Relaxed structures: I4/mcm CuAl2(211) on F-43m ZnS(100)

4 cells of CuAl2(211) on 10 of ZnS(100), with [01-1] along [01-1]; the film is strained by +0.2% and −2.2% in the plane and +1.3% along its normal. The learned potential PET-MAD placed the film on the substrate, for up to three pairs of terminations. DFT then relaxed up to 6 Å on each side of the interface, with the rest of the substrate held and the rest of the film rigid, and the same atoms of each slab alone.

The interface (80 Al, 40 Cu, 70 S and 70 Zn atoms), relaxed in r2SCAN+rVV10:
260
Lattice="0 7.595 0 -18.9875 -3.7975 0 0 0 43.2" pbc="T T F"
Zn -17.094 -1.897 7.058
Zn -9.499 -1.897 7.058
Zn -13.297 1.901 7.058
Zn -5.702 1.901 7.058
Zn -1.904 5.698 7.058
S -14.985 -1.896 7.254
S -11.607 -1.897 7.258
S -18.783 1.901 7.254
S -15.405 1.901 7.258
S -11.188 1.901 7.254
S -7.809 1.901 7.258
S -3.593 1.901 7.254
S -0.214 1.901 7.258
S -7.39 5.699 7.254
S -4.012 5.699 7.258
Zn -15.192 0.001 8.645
Zn -11.395 0.003 8.645
Zn -7.597 0.001 8.645
Zn -3.8 0.003 8.645
Zn -0.002 0.001 8.645
Zn -15.192 3.801 8.645
Zn -11.394 3.799 8.645
Zn -7.597 3.801 8.645
Zn -3.799 3.799 8.645
Zn -0.002 3.801 8.645
S -17.091 -0.014 9.995
S -13.293 0.018 9.997
S -9.496 -0.014 9.995
S -5.698 0.018 9.997
S -1.901 -0.014 9.995
S -17.091 3.815 9.997
S -13.294 3.783 9.995
S -9.496 3.815 9.997
S -5.699 3.783 9.995
S -1.901 3.815 9.997
Zn -13.291 -1.899 11.335
Zn -17.088 1.899 11.335
Zn -9.493 1.899 11.335
Zn -1.898 1.899 11.335
Zn -5.696 5.696 11.335
Zn -17.088 -1.897 11.357
Zn -9.493 -1.897 11.357
Zn -13.291 1.901 11.357
Zn -5.696 1.901 11.357
Zn -1.898 5.698 11.357
S -15.19 -1.899 12.679
S -11.393 -1.899 12.679
S -15.19 1.899 12.679
S -11.393 1.899 12.679
S -7.595 1.899 12.679
S -3.797 1.899 12.679
S 0 1.899 12.679
S -7.595 5.696 12.679
S -3.797 5.696 12.679
S 0 5.696 12.679
Zn -15.19 0 14.021
Zn -11.393 0 14.021
Zn -7.595 0 14.021
Zn -3.797 0 14.021
Zn 0 0 14.021
Zn -15.19 3.798 14.021
Zn -11.393 3.797 14.021
Zn -7.595 3.797 14.021
Zn -3.797 3.797 14.021
Zn 0 3.798 14.021
S -17.089 0 15.364
S -13.291 0 15.364
S -9.494 0 15.364
S -5.696 0 15.364
S -1.899 0 15.364
S -17.089 3.798 15.364
S -13.291 3.798 15.364
S -9.494 3.798 15.364
S -5.696 3.798 15.364
S -1.899 3.797 15.364
Zn -17.089 -1.899 16.707
Zn -13.291 -1.899 16.707
Zn -9.494 -1.899 16.707
Zn -17.089 1.899 16.707
Zn -13.291 1.899 16.707
Zn -9.494 1.899 16.707
Zn -5.696 1.899 16.707
Zn -1.899 1.899 16.707
Zn -5.696 5.696 16.707
Zn -1.899 5.696 16.707
S -15.19 -1.899 18.049
S -11.393 -1.899 18.049
S -15.19 1.899 18.049
S -11.393 1.899 18.049
S -7.595 1.899 18.049
S -3.797 1.899 18.049
S 0 1.899 18.049
S -7.595 5.696 18.049
S -3.797 5.696 18.049
S 0 5.696 18.049
Zn -18.941 0.01 19.38
Zn -15.197 0.013 19.403
Zn -11.38 0.014 19.376
Zn -7.61 0.007 19.404
Zn -3.765 -0.001 19.389
Zn -18.947 3.789 19.405
Zn -15.228 3.793 19.379
Zn -11.395 3.785 19.381
Zn -7.627 3.786 19.376
Zn -3.793 3.796 19.39
S -1.868 -0.052 20.734
S -5.678 -0.009 20.723
S -13.269 0.052 20.702
S -9.508 3.734 20.739
S -13.316 3.758 20.682
S -5.726 3.755 20.697
S -1.86 3.761 20.685
S -9.516 -0.001 20.757
S -17.084 0.14 20.773
S -17.064 3.875 20.798
Zn -13.281 -1.92 21.932
Zn -1.659 1.875 22.027
Zn -9.545 5.645 22.048
Zn -5.839 5.671 22.014
Zn -17.054 -1.761 22.11
Zn -13.347 1.922 22.102
Zn -9.466 1.873 22.147
Zn -5.574 1.888 22.061
Zn -1.9 5.614 22.06
Zn -17.105 2.013 22.216
S -15.045 -1.479 23.309
S -3.589 1.802 23.332
S -3.911 5.305 23.278
S -11.469 -2.115 23.359
S -7.485 1.794 23.441
S -7.72 5.849 23.388
S -18.87 -1.868 23.486
S -11.44 1.945 23.475
S -0.103 5.857 23.511
S -15.165 2.029 23.572
Zn -3.806 -0.321 24.344
Zn -11.905 -0.115 24.386
Zn -7.206 3.873 24.388
Zn -15.356 4.196 24.431
Zn -18.677 0.058 24.751
Al -2.877 3.14 25.278
Cu -4.773 4.657 25.489
Cu -14.139 -1.219 25.564
Cu -9.049 5.468 25.613
Al -7.564 1.466 25.819
Al -12.022 2.513 25.771
Al -0.507 6.424 25.832
Al -11.58 -2.252 25.939
Al -14.868 1.249 25.911
Al -17.081 3.836 26.215
Al -16.479 -0.993 26.426
Al -5.313 -0.681 26.433
Al -10.01 0.071 26.432
Al -2.95 0.772 26.409
Al -0.305 1.646 26.551
Al -5.1 2.476 26.626
Al -9.449 3.222 26.59
Cu -12.538 0.211 26.688
Cu -17.468 1.25 26.699
Al -14.068 4.06 26.659
Cu -1.159 4.105 26.708
Al -6.9 4.71 26.699
Cu -2.886 5.896 26.705
Cu -7.75 -0.631 27.004
Cu -11.048 1.731 27.944
Cu -15.762 2.621 27.917
Al -14.03 -1.18 28.13
Cu -1.504 -0.131 28.075
Cu -6.264 0.854 28.071
Al -4.458 4.656 28.223
Al -9.254 5.506 28.265
Al -18.608 -0.172 28.46
Al -13.489 1.728 28.546
Al -2.233 2.353 28.547
Al -11.814 4.122 28.499
Al -16.55 -2.569 28.646
Al -8.753 0.861 28.75
Al -18.2 2.723 28.678
Al -7.09 3.102 28.703
Al -3.944 -0.091 28.766
Al -11.408 -0.558 28.917
Al -16.033 0.387 28.966
Al -1.812 5.183 28.981
Cu -9.563 3.199 29.147
Cu -14.262 4.105 29.148
Al -6.575 6.129 29.071
Cu -0.012 1.279 29.212
Cu -4.724 2.3 29.153
Cu -12.84 -2.007 30.356
Cu -17.552 -1.081 30.442
Cu -3.324 3.709 30.385
Cu -8.114 4.639 30.421
Al -1.528 -0.138 30.631
Al -6.256 0.833 30.636
Al -11.052 1.735 30.563
Al -15.773 2.677 30.554
Al -8.903 -0.605 30.926
Al -13.65 0.344 30.926
Al -18.397 1.294 30.926
Al -4.157 6.04 30.926
Al -15.275 -1.979 31.023
Al -1.034 2.767 31.023
Al -5.781 3.717 31.023
Al -10.528 4.666 31.023
Al -17.868 -3.37 31.322
Al -3.627 1.377 31.322
Al -8.374 2.327 31.322
Al -13.121 3.276 31.322
Cu -11.342 -0.571 31.541
Cu -16.089 0.379 31.541
Cu -1.848 5.126 31.541
Cu -6.595 6.075 31.541
Cu -5.126 -0.071 32.733
Cu -9.873 0.878 32.733
Cu -14.62 1.828 32.733
Cu -0.379 6.575 32.733
Al -12.849 -2.006 32.972
Al -17.596 -1.056 32.972
Al -3.355 3.691 32.972
Al -8.102 4.64 32.972
Al -1.192 1.316 33.253
Al -5.939 2.266 33.253
Al -10.685 3.215 33.253
Al -15.432 4.164 33.253
Al -7.596 -0.067 33.373
Al -12.343 0.883 33.373
Al -17.09 1.832 33.373
Al -2.849 6.579 33.373
Al -10.214 -1.424 33.65
Al -14.961 -0.475 33.65
Al -0.721 4.272 33.65
Al -5.468 5.221 33.65
Cu -17.868 -3.358 33.874
Cu -3.628 1.388 33.874
Cu -8.374 2.338 33.874
Cu -13.121 3.287 33.874
Cu -16.382 -1.911 35.15
Cu -2.141 2.836 35.15
Cu -6.888 3.785 35.15
Cu -11.635 4.734 35.15
Al -4.957 -0.169 35.376
Al -9.704 0.78 35.376
Al -14.451 1.729 35.376
Al -0.211 6.476 35.376
Al -18.839 -1.884 35.649
Al -4.598 2.862 35.649
Al -9.345 3.812 35.649
Al -14.092 4.761 35.649
Al -7.52 -1.425 35.745
Al -12.267 -0.475 35.745
Al -17.013 0.474 35.745
Al -2.773 5.221 35.745
Al -2.347 0.464 35.822
Al -7.094 1.414 35.822
Al -11.841 2.363 35.822
Al -16.588 3.313 35.822
Cu -9.952 -1.47 36.17
Cu -14.699 -0.521 36.17
Cu -0.458 4.226 36.17
Cu -5.205 5.176 36.17

The strained slab of I4/mcm CuAl2(211) alone (80 Al and 40 Cu atoms), relaxed in r2SCAN+rVV10:
120
Lattice="0 7.595 0 -18.9875 -3.7975 0 0 0 24" pbc="T T F"
Cu -14.09 -1.065 6.814
Cu -18.837 -0.115 6.814
Cu -4.596 4.631 6.814
Cu -9.343 5.58 6.814
Al -2.795 0.831 7.155
Al -7.541 1.781 7.155
Al -12.288 2.73 7.155
Al -17.035 3.681 7.156
Al -11.757 -2.034 7.282
Al -16.504 -1.084 7.283
Al -5.232 -0.649 7.329
Al -9.979 0.301 7.329
Al -14.726 1.25 7.329
Al -2.264 3.662 7.282
Al -7.01 4.611 7.282
Al -0.485 5.998 7.329
Al -0.143 1.447 7.6
Al -4.89 2.396 7.601
Al -9.636 3.345 7.601
Al -14.383 4.295 7.601
Cu -7.701 -0.612 7.813
Cu -12.448 0.337 7.813
Cu -17.195 1.287 7.813
Cu -2.954 6.033 7.813
Cu -1.49 -0.114 9.064
Cu -6.237 0.835 9.063
Cu -10.983 1.784 9.063
Cu -15.73 2.734 9.063
Al -13.92 -1.076 9.317
Al -18.667 -0.127 9.317
Al -4.426 4.62 9.317
Al -9.173 5.569 9.317
Al -16.533 -2.478 9.615
Al -2.293 2.268 9.614
Al -7.04 3.218 9.614
Al -11.787 4.167 9.614
Al -3.934 -0.063 9.73
Al -8.681 0.887 9.73
Al -13.428 1.836 9.73
Al -18.174 2.785 9.73
Al -11.296 -0.515 10.006
Al -16.043 0.435 10.006
Al -1.802 5.181 10.006
Al -6.549 6.131 10.006
Cu -0.009 1.346 10.21
Cu -4.756 2.295 10.211
Cu -9.502 3.244 10.211
Cu -14.249 4.194 10.211
Cu -12.796 -1.974 11.438
Cu -17.543 -1.025 11.438
Cu -3.302 3.722 11.438
Cu -8.049 4.672 11.438
Al -1.506 -0.113 11.643
Al -6.253 0.837 11.643
Al -11 1.786 11.643
Al -15.747 2.735 11.643
Al -8.865 -0.57 11.962
Al -13.612 0.38 11.962
Al -18.359 1.329 11.962
Al -4.118 6.076 11.962
Al -15.236 -1.944 12.058
Al -0.996 2.803 12.058
Al -5.742 3.752 12.058
Al -10.489 4.702 12.058
Al -17.83 -3.334 12.357
Al -3.589 1.413 12.357
Al -8.336 2.362 12.357
Al -13.083 3.311 12.357
Cu -11.303 -0.535 12.576
Cu -16.05 0.414 12.576
Cu -1.81 5.161 12.576
Cu -6.557 6.111 12.576
Cu -5.087 -0.036 13.768
Cu -9.834 0.914 13.768
Cu -14.581 1.863 13.768
Cu -0.341 6.61 13.768
Al -12.811 -1.97 14.008
Al -17.557 -1.021 14.008
Al -3.317 3.726 14.008
Al -8.064 4.675 14.008
Al -1.153 1.352 14.289
Al -5.9 2.301 14.289
Al -10.647 3.25 14.289
Al -15.394 4.2 14.289
Al -7.558 -0.031 14.409
Al -12.305 0.918 14.409
Al -17.051 1.868 14.409
Al -2.811 6.614 14.409
Al -10.176 -1.389 14.685
Al -14.923 -0.439 14.685
Al -0.682 4.307 14.685
Al -5.429 5.257 14.685
Cu -17.83 -3.323 14.909
Cu -3.589 1.424 14.909
Cu -8.336 2.373 14.909
Cu -13.083 3.323 14.909
Cu -16.343 -1.876 16.186
Cu -2.103 2.871 16.186
Cu -6.85 3.82 16.186
Cu -11.596 4.77 16.186
Al -4.919 -0.134 16.411
Al -9.666 0.815 16.411
Al -14.413 1.765 16.411
Al -0.172 6.512 16.411
Al -14.054 -2.799 16.684
Al -18.8 -1.849 16.684
Al -4.56 2.898 16.684
Al -9.307 3.847 16.684
Al -7.481 -1.389 16.78
Al -12.228 -0.44 16.78
Al -16.975 0.509 16.78
Al -2.734 5.256 16.78
Al -2.309 0.5 16.857
Al -7.056 1.449 16.857
Al -11.803 2.398 16.857
Al -16.55 3.348 16.857
Cu -9.914 -1.435 17.206
Cu -14.66 -0.485 17.206
Cu -0.42 4.261 17.206
Cu -5.167 5.211 17.206

The interface (80 Al, 40 Cu, 70 S and 70 Zn atoms), relaxed in r2SCAN+rVV10:
260
Lattice="0 7.595 0 -18.9875 -3.7975 0 0 0 44.8" pbc="T T F"
S -11.397 -1.899 7.236
S -15.195 1.899 7.236
S -7.6 1.899 7.236
S -0.004 1.899 7.236
S -3.802 5.696 7.236
Zn -11.395 -0.449 8.844
Zn -3.8 -0.449 8.844
Zn -15.194 0.452 8.846
Zn -7.599 0.452 8.846
Zn -0.004 0.452 8.846
Zn -15.192 3.349 8.844
Zn -7.597 3.349 8.844
Zn -0.002 3.349 8.844
Zn -11.396 4.25 8.846
Zn -3.801 4.25 8.846
S -17.095 0.003 10.109
S -13.294 0.003 10.107
S -9.5 0.003 10.109
S -5.699 0.003 10.107
S -1.905 0.003 10.109
S -17.091 3.801 10.107
S -13.297 3.801 10.109
S -9.496 3.8 10.107
S -5.702 3.801 10.109
S -1.902 3.801 10.107
Zn -17.066 -1.896 11.461
Zn -13.32 -1.896 11.463
Zn -17.117 1.902 11.463
Zn -13.268 1.902 11.461
Zn -9.522 1.902 11.463
Zn -5.673 1.902 11.461
Zn -1.927 1.902 11.463
Zn -9.471 5.699 11.461
Zn -5.725 5.699 11.463
Zn -1.876 5.699 11.461
S -15.193 -1.898 12.818
S -11.395 -1.899 12.789
S -15.193 1.899 12.789
S -11.395 1.899 12.818
S -7.598 1.899 12.789
S -3.8 1.899 12.818
S -0.003 1.899 12.789
S -7.598 5.697 12.818
S -3.8 5.696 12.789
S -0.003 5.697 12.818
Zn -15.19 0 14.144
Zn -11.393 0 14.144
Zn -7.595 0 14.144
Zn -3.797 0 14.144
Zn 0 0 14.144
Zn -15.19 3.798 14.144
Zn -11.393 3.797 14.144
Zn -7.595 3.797 14.144
Zn -3.797 3.797 14.144
Zn 0 3.798 14.144
S -17.089 0 15.487
S -13.291 0 15.487
S -9.494 0 15.487
S -5.696 0 15.487
S -1.899 0 15.487
S -17.089 3.798 15.487
S -13.291 3.798 15.487
S -9.494 3.798 15.487
S -5.696 3.798 15.487
S -1.899 3.797 15.487
Zn -17.089 -1.899 16.83
Zn -13.291 -1.899 16.83
Zn -9.494 -1.899 16.83
Zn -17.089 1.899 16.83
Zn -13.291 1.899 16.83
Zn -9.494 1.899 16.83
Zn -5.696 1.899 16.83
Zn -1.899 1.899 16.83
Zn -5.696 5.696 16.83
Zn -1.899 5.696 16.83
S -15.19 -1.899 18.172
S -11.393 -1.899 18.172
S -15.19 1.899 18.172
S -11.393 1.899 18.172
S -7.595 1.899 18.172
S -3.797 1.899 18.172
S 0 1.899 18.172
S -7.595 5.696 18.172
S -3.797 5.696 18.172
S 0 5.696 18.172
Zn -15.19 0 19.515
Zn -11.393 0 19.515
Zn -7.595 0 19.515
Zn -3.797 0 19.515
Zn 0 0 19.515
Zn -15.19 3.798 19.515
Zn -11.393 3.797 19.515
Zn -7.595 3.797 19.515
Zn -3.797 3.797 19.515
Zn 0 3.798 19.515
S -13.304 -0.003 20.83
S -5.69 -0.024 20.797
S -9.491 3.803 20.791
S -17.081 0.033 20.877
S -9.495 0.002 20.858
S -1.888 0.003 20.935
S -17.097 3.802 20.896
S -13.302 3.799 20.875
S -5.691 3.792 20.853
S -1.901 3.801 20.882
Zn -5.675 1.838 22.131
Zn -17.059 -1.868 22.204
Zn -13.267 -1.858 22.202
Zn -13.332 1.855 22.192
Zn -9.486 1.958 22.155
Zn -9.483 5.642 22.156
Zn -5.739 5.728 22.168
Zn -17.042 1.91 22.266
Zn -1.93 1.941 22.274
Zn -1.969 5.663 22.275
S -7.557 1.906 23.431
S -11.348 -1.872 23.504
S -11.409 1.951 23.454
S -7.615 5.701 23.514
S -15.17 -1.919 23.563
S -18.944 -1.657 23.629
S -3.862 1.853 23.577
S -3.913 5.64 23.583
S 0.001 5.607 23.631
S -15.158 1.889 23.659
Zn -18.724 -3.715 24.384
Zn -8.169 0.058 24.716
Zn -10.763 0.097 24.766
Zn -3.881 -0.045 24.892
Zn -14.57 3.813 24.933
Zn -11.714 3.835 24.852
Zn -7.216 3.798 24.863
Zn -15.29 -0.086 25.027
Zn -4.533 3.724 24.996
Zn -18.76 0.099 25.475
S -9.444 3.333 25.625
S -2.227 3.837 25.737
S -12.909 -0.097 25.799
S -6.147 -0.127 26.103
S -17.103 3.751 26.059
Cu -15.552 -2.417 27.047
Cu -5.963 3.514 26.974
Al -9.214 0.385 27.131
Cu -1.341 2.328 27.149
Cu -10.829 4.28 27.148
Al -13.227 4.151 27.166
Al -4.027 -0.314 27.416
Al -16.275 0.056 27.418
Al -13.586 1.351 27.393
Al -18.411 2.361 27.43
Al -11.623 -1.03 27.635
Al -8.364 3.475 27.615
Al -6.791 5.738 27.608
Al -17.992 -2.257 27.748
Al -3.82 2.532 27.696
Al -1.978 4.967 27.67
Al -6.604 1.325 27.9
Cu -18.688 0.05 28.077
Al -1.413 0.123 28.069
Al -15.579 2.841 28.102
Al -11.035 1.988 28.16
Cu -9.294 -1.845 28.261
Cu -14.045 -1.07 28.282
Cu -4.507 4.908 28.279
Cu -7.826 -0.344 29.327
Cu -17.234 1.468 29.369
Cu -3.003 6.283 29.447
Cu -12.563 0.469 29.451
Al -15.587 -2.363 29.645
Al -1.287 2.47 29.632
Al -6.038 3.44 29.588
Al -10.731 4.274 29.665
Al -8.666 2.003 29.91
Al -13.3 2.932 29.89
Al -18.084 3.829 29.946
Al -14.989 0.538 30.011
Al -3.867 0.999 29.962
Al -5.535 6.344 30.038
Al -10.24 -0.335 30.067
Al -0.696 5.313 30.076
Al -12.834 -1.809 30.386
Al -17.626 -0.784 30.362
Al -3.382 3.977 30.353
Al -8.137 4.895 30.363
Cu -6.354 1.087 30.508
Cu -1.558 0.11 30.598
Cu -11.099 1.96 30.648
Cu -15.777 2.898 30.584
Cu -4.896 2.495 31.739
Cu -0.125 1.549 31.753
Cu -9.632 3.438 31.796
Cu -14.375 4.388 31.75
Al -7.828 -0.401 31.944
Al -12.612 0.518 31.99
Al -17.336 1.482 31.959
Al -3.097 6.255 32
Al -10.455 -1.81 32.306
Al -15.202 -0.861 32.306
Al -0.962 3.886 32.306
Al -5.708 4.835 32.306
Al -16.826 -3.184 32.401
Al -2.586 1.562 32.401
Al -7.333 2.512 32.401
Al -12.079 3.461 32.401
Al -5.179 0.172 32.701
Al -9.926 1.122 32.701
Al -14.673 2.071 32.701
Al -0.432 6.818 32.701
Cu -12.894 -1.775 32.92
Cu -17.64 -0.826 32.92
Cu -3.4 3.921 32.92
Cu -8.147 4.87 32.92
Cu -6.678 -1.276 34.111
Cu -11.424 -0.326 34.111
Cu -16.171 0.623 34.111
Cu -1.931 5.37 34.111
Al -0.16 1.536 34.351
Al -4.907 2.486 34.351
Al -9.654 3.435 34.351
Al -14.401 4.384 34.351
Al -2.743 0.111 34.632
Al -7.49 1.061 34.632
Al -12.237 2.01 34.632
Al -16.984 2.959 34.632
Al -9.148 -1.271 34.752
Al -13.895 -0.322 34.752
Al -18.641 0.627 34.752
Al -4.401 5.374 34.752
Al -16.513 -1.68 35.029
Al -2.272 3.067 35.029
Al -7.019 4.016 35.029
Al -11.766 4.966 35.029
Cu -5.179 0.184 35.253
Cu -9.926 1.133 35.253
Cu -14.673 2.082 35.253
Cu -0.432 6.829 35.253
Cu -17.933 -3.116 36.529
Cu -3.693 1.631 36.529
Cu -8.44 2.58 36.529
Cu -13.187 3.529 36.529
Al -11.256 -0.425 36.754
Al -16.003 0.524 36.754
Al -1.762 5.271 36.754
Al -6.509 6.221 36.754
Al -1.403 0.708 37.028
Al -6.15 1.657 37.028
Al -10.897 2.607 37.028
Al -15.644 3.556 37.028
Al -13.818 -1.68 37.124
Al -18.565 -0.731 37.124
Al -4.324 4.016 37.124
Al -9.071 4.965 37.124
Al -3.899 -0.741 37.201
Al -8.646 0.209 37.201
Al -13.393 1.158 37.201
Al -18.14 2.108 37.201
Cu -16.25 -1.726 37.549
Cu -2.01 3.021 37.549
Cu -6.757 3.971 37.549
Cu -11.504 4.92 37.549
